Relaxed crystal structures

Ti5Ge4 (Pnma), relaxed in PBEsol:
{"group": "Pnma", "cell": {"a": 6.603, "b": 12.71, "c": 6.698}, "sites": [["Ti", "4c", 0.1725, 0.25, 0.0053], ["Ti", "8d", 0.0134, 0.0934, 0.6776], ["Ti", "8d", 0.1497, 0.6261, 0.8337], ["Ge", "4c", 0.0454, 0.25, 0.3902], ["Ge", "4c", 0.3173, 0.25, 0.653], ["Ge", "8d", 0.1916, 0.0398, 0.0366]]}
